Relaxed crystal structures

ZnNi3F8 (R-3), relaxed in r2SCAN+U:
{"group": "R-3", "cell": {"a": 7.054, "c": 8.558}, "sites": [["Zn", "3a", 0, 0, 0], ["Ni", "9e", 0.5, 0, 0], ["F", "6c", 0, 0, 0.3413], ["F", "18f", 0.0409, 0.7679, 0.1147]]}

BaNi2F6 (P4/m), relaxed in r2SCAN+U:
{"group": "P4/m", "cell": {"a": 12.482, "c": 4.008}, "sites": [["Ba", "1a", 0, 0, 0], ["Ba", "4j", 0.1924, 0.6418, 0], ["Ni", "2f", 0, 0.5, 0.5], ["Ni", "4k", 0.0721, 0.2184, 0.5], ["Ni", "4k", 0.4194, 0.7075, 0.5], ["F", "2e", 0, 0.5, 0], ["F", "4j", 0.0727, 0.2092, 0], ["F", "4j", 0.4162, 0.7106, 0], ["F", "4k", 0.2697, 0.7741, 0.5], ["F", "4k", 0.3423, 0.0287, 0.5], ["F", "4k", 0.1555, 0.4963, 0.5], ["F", "4k", 0.1353, 0.0686, 0.5], ["F", "4k", 0.3389, 0.5728, 0.5]]}
